Relaxed point defects in CdIn4Sb4Se (R3m)

Each is one defect in a periodic cell, named by the atoms that it adds and removes. Nearby atoms may have rearranged, and its site needn't be the most stable one. Unless it was free, the lattice is the bulk crystal's, which may come from another functional.

One interstitial Fe atom (Cd7FeIn28Sb28Se7, charge +2, atomic moments summing to 3.5 μB), loosely relaxed in r2SCAN+rVV10:
71
Lattice="-9.1406 -7.916 0 2.2851 -11.874 0 0 -2.6387 18.5299" pbc="T T T"
Cd -4.55 -15.824 0.043
Cd 2.242 -11.868 0.041
Cd -4.563 -7.921 0.036
Cd -0.006 -7.939 0.041
Cd -2.296 -3.907 0.029
Cd -2.285 -11.874 0.051
Cd -6.845 -11.879 0.162
Se -6.848 -17.156 0.821
Se -6.875 -9.225 0.817
Se -2.29 -9.247 0.848
Se -4.545 -5.274 0.821
Se -0.017 -5.272 0.808
Se -4.539 -13.213 0.886
Se -0.006 -13.18 0.869
In -6.891 -17.127 3.463
In -4.577 -13.183 3.52
In -0.029 -13.158 3.514
In -6.903 -9.205 3.464
In -2.331 -9.223 3.488
In -4.589 -5.253 3.461
In -0.041 -5.253 3.453
Sb -4.592 -18.449 4.37
Sb -6.887 -14.495 4.375
Sb -2.29 -14.514 4.419
Sb -4.618 -10.544 4.397
Sb -0.026 -10.524 4.411
Sb -2.309 -6.589 4.389
Sb -0.024 -2.633 4.394
In -4.623 -18.432 7.2
In -6.92 -14.481 7.202
In -2.328 -14.49 7.243
In -4.652 -10.534 7.229
In -0.051 -10.502 7.242
In -2.338 -6.581 7.217
In -0.041 -2.607 7.225
Sb -2.337 -11.844 8.143
Sb -4.626 -7.898 8.15
Sb -6.898 -19.762 8.15
Sb -4.623 -15.805 8.151
Sb -6.922 -11.874 8.205
Sb -0.044 -7.87 8.205
Sb -2.313 -3.95 8.165
In -6.943 -19.718 10.962
In -4.665 -15.779 10.965
In -6.97 -11.82 11.032
In -2.395 -11.823 10.952
In -4.653 -7.892 10.963
In -0.11 -7.847 11.03
In -2.419 -3.886 10.972
Sb -6.933 -17.093 11.95
Sb -2.383 -17.133 11.924
Sb -4.654 -13.158 11.948
Sb -0.086 -13.128 11.921
Sb -6.945 -9.183 11.941
Sb -2.37 -9.206 11.943
Sb -0.13 -5.209 12.119
Fe -1.567 -4.366 14.285
In -6.778 -17.292 14.747
In -2.353 -17.179 14.737
In -4.384 -13.156 14.744
In -0.007 -13.144 14.737
In -6.801 -9.337 14.738
In -2.251 -9.229 14.744
In 0.538 -5.566 15.036
Sb -2.204 -6.547 15.731
Sb -0.001 -2.714 15.745
Sb -4.521 -18.609 15.787
Sb -2.184 -14.576 15.783
Sb -4.499 -10.566 15.782
Sb 0.032 -10.54 15.784
Sb -6.401 -14.749 15.931

One interstitial Fe atom (Cd7FeIn28Sb28Se7, charge +4, atomic moments summing to 3.7 μB), relaxed in r2SCAN+rVV10:
71
Lattice="-9.1406 -7.916 0 2.2851 -11.874 0 0 -2.6387 18.5299" pbc="T T T"
Cd -6.765 -19.721 0.11
Cd -4.556 -15.818 0.094
Cd -6.88 -11.856 0.09
Cd -2.379 -11.825 0.099
Cd -4.574 -7.914 0.113
Cd -0.011 -7.925 0.1
Cd -2.285 -4.063 0.115
Se 0.008 -13.196 0.74
Se -6.846 -17.135 0.864
Se -4.589 -13.184 0.86
Se -6.852 -9.23 0.872
Se -2.29 -9.236 0.871
Se -4.573 -5.281 0.874
Se 0.001 -5.292 0.874
In -6.858 -17.132 3.5
In -4.602 -13.161 3.496
In -6.867 -9.206 3.511
In -2.321 -9.221 3.509
In -4.579 -5.273 3.513
In -0.026 -5.28 3.514
In -0.021 -13.179 3.562
Sb -6.866 -14.505 4.41
Sb -2.32 -14.507 4.395
Sb -4.591 -10.545 4.429
Sb -0.011 -10.53 4.392
Sb -6.866 -6.582 4.425
Sb -2.302 -6.598 4.437
Sb 0 -2.641 4.397
In -4.572 -18.461 7.241
In -6.858 -14.509 7.228
In -2.281 -14.492 7.227
In 0.002 -10.561 7.225
In -4.573 -10.545 7.246
In -0.004 -2.631 7.231
In -2.298 -6.598 7.255
Sb -6.856 -19.786 8.195
Sb -4.568 -15.818 8.186
Sb -6.858 -11.873 8.191
Sb -2.286 -11.858 8.202
Sb -4.586 -7.913 8.218
Sb -0.003 -7.917 8.182
Sb -2.289 -3.948 8.187
In -6.852 -19.78 11.005
In -4.572 -15.832 10.995
In -6.83 -11.885 11.003
In -2.274 -11.842 11.015
In -4.593 -7.921 11.029
In 0.016 -7.923 10.989
In -2.283 -3.952 10.995
Sb 0.006 -5.276 11.938
Sb -6.849 -17.148 11.972
Sb -2.28 -17.146 11.956
Sb -4.534 -13.2 11.977
Sb 0.003 -13.191 11.958
Sb -6.88 -9.259 11.989
Sb -2.283 -9.196 11.982
In -2.358 -17.233 14.747
In 0.119 -5.33 14.726
In -6.846 -17.152 14.774
In -4.621 -13.143 14.78
In -0.002 -13.091 14.751
In -2.276 -9.317 14.781
In -6.784 -9.215 14.79
Sb -4.609 -18.489 15.843
Sb -2.232 -14.557 15.793
Sb -6.807 -14.549 15.841
Sb 0.026 -10.511 15.849
Sb -2.252 -6.534 15.809
Sb -0.056 -2.675 15.808
Sb -4.553 -10.553 15.862
Fe -0.009 -15.841 16.71

One interstitial Fe atom (Cd7FeIn28Sb28Se7, atomic moments summing to 2.3 μB), relaxed in r2SCAN+rVV10:
71
Lattice="-9.1406 -7.916 0 2.2851 -11.874 0 0 -2.6387 18.5299" pbc="T T T"
Se 0.014 -13.045 0.733
Se -4.705 -5.371 0.736
Se 0.161 -5.361 0.739
Cd -2.278 -3.968 0.695
Se -6.85 -17.166 0.838
Se -4.486 -13.211 0.804
Se -6.88 -9.294 0.785
Se -2.296 -9.194 0.786
In -0.051 -13.084 3.335
In -4.667 -5.301 3.336
In 0.073 -5.287 3.336
In -4.566 -13.177 3.418
In -6.881 -9.241 3.394
In -2.335 -9.21 3.397
In -6.873 -17.141 3.46
Fe -2.309 -3.936 3.773
Sb -6.833 -14.512 4.403
Sb -2.291 -14.514 4.445
Sb -4.593 -10.553 4.383
Sb -0.036 -10.513 4.394
Sb -6.876 -6.626 4.393
Sb -2.273 -6.571 4.381
Sb -0.03 -2.625 4.411
In -4.569 -18.467 7.227
In -6.864 -14.501 7.241
In -4.593 -10.551 7.223
In -0.016 -10.55 7.227
In -2.293 -6.574 7.233
In -2.281 -14.507 7.301
In -0.028 -2.645 7.264
Sb -6.856 -19.79 8.165
Sb -4.571 -15.847 8.195
Sb -6.865 -11.879 8.202
Sb -2.293 -11.856 8.196
Sb -4.562 -7.921 8.175
Sb -0.003 -7.918 8.176
Sb -2.286 -3.974 8.245
In -6.856 -19.782 11.004
In -4.548 -15.855 11.04
In -6.897 -11.88 11.047
In -2.289 -11.824 11.04
In -4.554 -7.911 11.015
In -0.017 -7.898 11.015
In -2.289 -3.975 11.08
Sb -6.859 -17.152 11.944
Sb -4.566 -13.199 11.904
Sb 0.002 -13.192 11.937
Sb -6.843 -9.236 11.939
Sb -2.264 -17.185 12.04
Sb -2.274 -9.207 12.035
Sb -0.011 -5.304 12.05
In -4.564 -13.194 14.72
In -6.857 -17.14 14.777
In -0.006 -13.187 14.765
In -6.85 -9.237 14.772
In -2.191 -17.219 14.897
In -2.286 -9.116 14.898
In -0.097 -5.34 14.909
Sb -4.568 -18.478 15.701
Sb -6.832 -14.505 15.695
Sb -2.286 -14.528 15.677
Sb -4.55 -10.577 15.683
Sb 0.004 -10.562 15.698
Sb 0.008 -2.649 15.682
Sb -2.277 -6.608 16.148
Cd -2.277 -14.433 18.436
Cd -4.633 -10.62 18.443
Cd -9.1 -10.513 18.441
Cd -4.629 -18.479 18.46
Cd -6.739 -14.565 18.452
Cd 0.043 -10.616 18.457

One interstitial Fe atom (Cd7FeIn28Sb28Se7, charge -2, atomic moments summing to 2.3 μB), relaxed in r2SCAN+rVV10:
71
Lattice="-9.1406 -7.916 0 2.2851 -11.874 0 0 -2.6387 18.5299" pbc="T T T"
Cd -0.245 -7.962 0.018
Cd -4.327 -16.061 0.156
Cd -6.71 -12.201 0.194
Se -7.005 -17.053 0.835
Se -4.149 -5.244 0.838
Se -4.353 -13.429 0.912
Se 0.074 -13.179 0.856
Se -2.365 -9.379 0.885
Se -6.814 -8.097 0.934
Se 0.012 -5.455 0.898
Fe -5.117 -17.899 2.042
In -6.86 -10.394 2.292
In -5.035 -5.316 3.389
In 0.01 -13.254 3.512
In -2.398 -9.217 3.546
In -4.504 -13.162 3.568
In -0.172 -5.282 3.568
In -6.861 -17.17 3.809
Sb -4.767 -10.48 4.309
Sb 0.141 -2.574 4.266
Sb -2.281 -14.616 4.441
Sb -6.897 -14.452 4.418
Sb -0.096 -10.592 4.419
Sb -6.962 -7.254 4.355
Sb -2.534 -6.552 4.352
In -4.604 -18.272 7.027
In -4.643 -10.447 7.147
In 0.024 -2.541 7.123
In -6.874 -14.419 7.228
In -0.023 -10.545 7.245
In -2.329 -6.579 7.17
In -2.279 -14.471 7.263
Sb -0.006 -7.883 8.15
Sb -2.232 -3.93 8.14
Sb -6.798 -19.712 8.151
Sb -4.588 -15.747 8.224
Sb -6.87 -11.799 8.197
Sb -2.353 -11.814 8.158
Sb -4.65 -7.821 8.151
In -6.84 -19.769 10.979
In -4.566 -15.832 11.041
In -2.318 -11.861 10.985
In -6.836 -11.839 11.022
In -4.563 -7.904 10.967
In 0.037 -7.912 10.976
In -2.243 -3.957 10.975
Sb 0.004 -13.185 11.9
Sb -2.255 -9.222 11.929
Sb -6.836 -17.162 12.029
Sb -2.243 -17.153 11.957
Sb -4.568 -13.204 12.008
Sb -6.833 -9.213 11.983
Sb 0.049 -5.291 11.971
In 0.017 -13.206 14.726
In -2.254 -17.187 14.798
In -4.552 -13.245 14.847
In -2.22 -9.251 14.757
In -6.814 -9.204 14.82
In 0.071 -5.324 14.807
In -6.797 -17.16 14.893
Sb -2.224 -14.552 15.747
Sb -4.504 -10.58 15.684
Sb -2.218 -6.623 15.736
Sb 0.027 -2.661 15.665
Sb 0.038 -10.607 15.768
Sb -4.498 -18.492 15.872
Sb -6.807 -14.546 15.921
Cd 2.117 -14.315 18.41
Cd -4.337 -10.406 18.432
Cd -2.259 -14.634 18.528
Cd -2.009 -6.534 18.511

One interstitial Fe atom (Cd7FeIn28Sb28Se7, charge -4), loosely relaxed in r2SCAN+rVV10:
71
Lattice="-9.1406 -7.916 0 2.2851 -11.874 0 0 -2.6387 18.5299" pbc="T T T"
Cd 0.103 -8.19 0.019
Se 0.028 -12.245 0.055
Se -4.954 -5.568 0.705
Se 0.401 -5.618 0.779
Cd -2.27 -4.742 0.78
Se -2.388 -8.997 0.923
Se -6.738 -17.112 0.991
Se -4.412 -13.192 0.978
Se -6.943 -9.44 0.963
In -0.077 -13.971 1.814
In -4.644 -5.021 3.348
In 0.002 -5.02 3.383
Fe -2.331 -3.898 3.394
In -2.202 -9.103 3.631
In -7.012 -17.153 3.698
In -4.334 -13.34 3.723
In -7.079 -9.389 3.693
Sb -0.072 -10.95 4.195
Sb -6.812 -6.551 4.347
Sb -6.902 -14.385 4.411
Sb -4.564 -10.556 4.396
Sb -2.307 -6.379 4.437
Sb -1.707 -14.111 4.525
Sb -0.592 -2.23 4.455
In -0.02 -10.609 7.016
In -4.572 -18.474 7.172
In -6.895 -14.514 7.235
In -2.326 -14.549 7.235
In -4.538 -10.562 7.227
In -2.266 -6.53 7.231
In -0.006 -2.659 7.176
Sb -6.864 -19.791 8.155
Sb -4.6 -15.874 8.227
Sb -6.857 -11.878 8.208
Sb -2.246 -11.887 8.229
Sb -0.019 -7.996 8.158
Sb -4.548 -7.906 8.181
Sb -2.28 -3.934 8.282
In -6.878 -19.748 10.971
In -6.926 -11.873 11.026
In -2.247 -11.787 11.043
In -4.532 -7.884 10.995
In -0.028 -7.906 10.986
In -4.556 -15.886 11.051
In -2.284 -3.979 11.075
Sb -4.563 -13.185 11.835
Sb -6.839 -9.203 11.901
Sb -6.886 -17.14 12.005
Sb 0.017 -13.198 11.996
Sb -2.252 -17.174 12.116
Sb -2.277 -9.185 12.112
Sb -0.016 -5.317 12.109
In -4.59 -13.182 14.619
In -6.8 -9.218 14.713
In -6.888 -17.142 14.83
In 0.006 -13.222 14.829
In -2.202 -17.202 14.994
In -2.29 -9.114 14.981
In -0.084 -5.354 14.995
Sb -4.589 -18.48 15.741
Sb -2.363 -14.48 15.702
Sb -4.562 -10.611 15.723
Sb -9.039 -10.545 15.694
Sb -6.797 -14.499 15.753
Sb -0.006 -10.598 15.786
Sb -2.281 -6.614 16.275
Cd -4.643 -18.385 18.509
Cd -6.669 -14.657 18.523
Cd -2.56 -14.135 18.481
Cd -4.812 -10.757 18.5
Cd -8.749 -10.338 18.471

One interstitial Fe atom (Cd7FeIn28Sb28Se7, charge -3, atomic moments summing to 1.5 μB), loosely relaxed in r2SCAN+rVV10:
71
Lattice="-9.1406 -7.916 0 2.2851 -11.874 0 0 -2.6387 18.5299" pbc="T T T"
Cd -6.791 -12.009 0.015
Cd -4.815 -8.057 0.025
Cd 0.097 -8.149 0.04
Cd -2.262 -4.613 0.35
Se -4.802 -5.501 0.835
Se -6.68 -17.048 0.947
Se -4.466 -13.155 0.905
Se -7.001 -9.39 0.899
Se -2.413 -9.031 0.87
Se 0.241 -5.577 0.873
Se 0.016 -11.766 1.049
In -2.318 -2.282 1.808
In -2.185 -9.304 3.542
In -4.654 -5.083 3.516
In 0.037 -5.065 3.529
In -7.017 -17.227 3.632
In -4.446 -13.377 3.614
In -7.018 -9.396 3.604
Fe -2.315 -3.923 3.675
Sb -0.019 -11.021 4.31
Sb -6.91 -14.496 4.422
Sb -1.806 -14.039 4.415
Sb -4.58 -10.624 4.353
Sb -6.842 -6.603 4.368
Sb -2.282 -6.58 4.359
Sb -0.514 -2.159 4.42
In -0.003 -10.485 7.079
In -4.57 -18.463 7.185
In -6.874 -14.474 7.238
In -2.262 -14.449 7.204
In -4.538 -10.539 7.178
In -2.27 -6.517 7.169
In -0.037 -2.58 7.198
Sb -4.547 -15.817 8.149
Sb -6.871 -19.733 8.191
Sb -6.86 -11.824 8.16
Sb -2.242 -11.817 8.219
Sb -4.534 -7.893 8.154
Sb -0.013 -7.894 8.191
Sb -2.283 -3.927 8.238
In -6.854 -19.764 10.997
In -4.551 -15.847 10.984
In -6.893 -11.861 10.991
In -2.283 -11.821 11.027
In -4.545 -7.905 10.976
In -0.023 -7.891 11.008
In -2.282 -3.97 11.05
Sb -4.573 -13.192 11.905
Sb -6.835 -9.22 11.943
Sb -2.267 -17.172 12.032
Sb -6.858 -17.135 11.969
Sb 0.01 -13.192 11.965
Sb -2.28 -9.212 12.056
Sb 0.004 -5.286 12.059
In -4.579 -13.226 14.718
In -6.867 -17.183 14.797
In 0.002 -13.221 14.787
In -6.83 -9.278 14.764
In -2.255 -17.235 14.881
In -2.294 -9.22 14.906
In -0.037 -5.365 14.915
Sb -2.297 -14.55 15.708
Sb 0.028 -2.675 15.719
Sb -4.58 -18.524 15.751
Sb -6.816 -14.557 15.77
Sb -4.574 -10.63 15.771
Sb 0.011 -10.614 15.788
Sb -2.285 -6.651 16.039
Cd -6.67 -22.237 18.469
Cd -4.528 -18.375 18.524
Cd -2.437 -14.235 18.454

One interstitial Fe atom (Cd7FeIn28Sb28Se7, charge -1, atomic moments summing to 2.7 μB), relaxed in r2SCAN+rVV10:
71
Lattice="-9.1406 -7.916 0 2.2851 -11.874 0 0 -2.6387 18.5299" pbc="T T T"
Se -4.833 -5.446 0.641
Se 0.001 -12.907 0.652
Se 0.275 -5.423 0.665
Se -4.413 -13.212 0.816
Se -6.933 -9.359 0.793
Se -2.334 -9.118 0.797
Se -6.863 -17.164 0.86
Cd -2.291 -3.962 1.033
In -0.053 -13.144 3.232
In -4.591 -5.278 3.215
In 0.024 -5.257 3.236
In -4.546 -13.202 3.44
In -6.897 -9.233 3.409
In -2.313 -9.196 3.416
In -6.87 -17.139 3.491
Fe -2.312 -3.93 3.771
Sb -6.82 -6.593 4.348
Sb -6.871 -14.484 4.376
Sb -4.59 -10.554 4.37
Sb -0.03 -10.571 4.362
Sb -2.262 -6.567 4.426
Sb -0.03 -2.628 4.447
Sb -2.279 -14.529 4.489
In -4.557 -18.469 7.179
In -6.866 -14.506 7.213
In -4.595 -10.559 7.21
In -0.013 -10.566 7.192
In -2.3 -14.496 7.326
In -2.287 -6.605 7.258
In -0.006 -2.64 7.28
Sb -6.844 -19.777 8.161
Sb -4.583 -15.863 8.196
Sb -6.858 -11.897 8.216
Sb -2.289 -11.841 8.213
Sb -4.575 -7.933 8.186
Sb 0.014 -7.941 8.181
Sb -2.284 -3.979 8.229
In -6.857 -19.777 11
In -4.546 -15.88 11.038
In -4.555 -7.91 11.021
In -0.016 -7.901 11.014
In -6.901 -11.892 11.057
In -2.28 -11.801 11.056
In -2.289 -3.985 11.054
Sb -4.556 -13.212 11.871
Sb 0.004 -13.202 11.926
Sb -6.846 -9.239 11.938
Sb -6.864 -17.154 11.956
Sb -2.254 -17.186 12.064
Sb -2.274 -9.19 12.07
Sb -0.021 -5.31 12.068
In -4.563 -13.191 14.678
In -6.868 -17.119 14.785
In -0.006 -13.193 14.755
In -6.841 -9.226 14.77
In -2.165 -17.225 14.936
In -2.286 -9.074 14.944
In -0.131 -5.35 14.943
Sb -4.577 -18.46 15.692
Sb -6.826 -14.48 15.692
Sb -2.299 -14.515 15.669
Sb -4.545 -10.586 15.669
Sb -0.002 -10.569 15.686
Sb 0.019 -2.643 15.67
Sb -2.282 -6.599 16.267
Cd -6.806 -22.351 18.432
Cd -6.663 -14.624 18.447
Cd -2.274 -14.325 18.429
Cd -4.738 -10.668 18.429
Cd 0.056 -10.639 18.446
Cd -4.679 -18.476 18.452

One interstitial Fe atom (Cd7FeIn28Sb28Se7, charge +1, atomic moments summing to 2.8 μB), loosely relaxed in r2SCAN+rVV10:
71
Lattice="-9.1406 -7.916 0 2.2851 -11.874 0 0 -2.6387 18.5299" pbc="T T T"
Cd -4.558 -15.822 0.022
Cd -2.29 -11.867 0.025
Cd 2.238 -11.864 0.007
Cd -4.574 -7.923 0.014
Cd -0.005 -7.925 0.014
Cd -6.86 -11.881 0.141
Se -6.855 -17.149 0.823
Se -6.883 -9.228 0.822
Se -2.292 -9.237 0.843
Se -4.56 -5.278 0.824
Se -0.033 -5.265 0.807
Se -4.544 -13.207 0.88
Se -0.013 -13.178 0.861
In -0.041 -5.25 3.446
In -6.891 -17.124 3.46
In -4.576 -13.179 3.511
In -0.028 -13.159 3.499
In -6.897 -9.208 3.463
In -2.323 -9.217 3.48
In -4.591 -5.252 3.459
Sb -4.592 -18.45 4.376
Sb -6.886 -14.491 4.377
Sb -2.289 -14.511 4.419
Sb -4.607 -10.54 4.399
Sb -0.023 -10.527 4.413
Sb -2.306 -6.584 4.394
Sb -0.023 -2.63 4.398
In -4.615 -18.439 7.209
In -6.919 -14.483 7.207
In -2.321 -14.493 7.248
In -4.635 -10.538 7.234
In -0.045 -10.508 7.248
In -2.322 -6.582 7.228
In -0.028 -2.613 7.233
Sb -6.89 -19.769 8.164
Sb -4.619 -15.808 8.155
Sb -6.902 -11.875 8.209
Sb -2.326 -11.854 8.163
Sb -4.612 -7.9 8.158
Sb -0.033 -7.883 8.218
Sb -2.303 -3.951 8.181
In -6.921 -19.74 10.987
In -4.66 -15.794 10.977
In -6.99 -11.84 11.044
In -2.393 -11.84 10.984
In -4.634 -7.896 10.979
In -2.397 -3.895 10.997
In -0.099 -7.829 11.055
Sb -6.928 -17.112 11.946
Sb -2.372 -17.133 11.926
Sb -4.66 -13.175 11.95
Sb -0.072 -13.141 11.942
Sb -6.917 -9.2 11.946
Sb -2.352 -9.221 11.948
Sb -0.119 -5.221 12.117
Fe -1.587 -4.342 14.266
In -2.335 -17.172 14.747
In -6.79 -17.287 14.752
In -4.415 -13.167 14.755
In 0.018 -13.147 14.767
In -6.815 -9.317 14.758
In -2.276 -9.211 14.764
In 0.49 -5.533 15.024
Sb -2.22 -6.556 15.703
Sb 0.02 -2.688 15.737
Sb -4.516 -18.586 15.771
Sb -2.191 -14.563 15.763
Sb -4.515 -10.577 15.768
Sb 0.015 -10.536 15.763
Sb -6.455 -14.741 15.912
Cd -2.326 -6.543 18.502
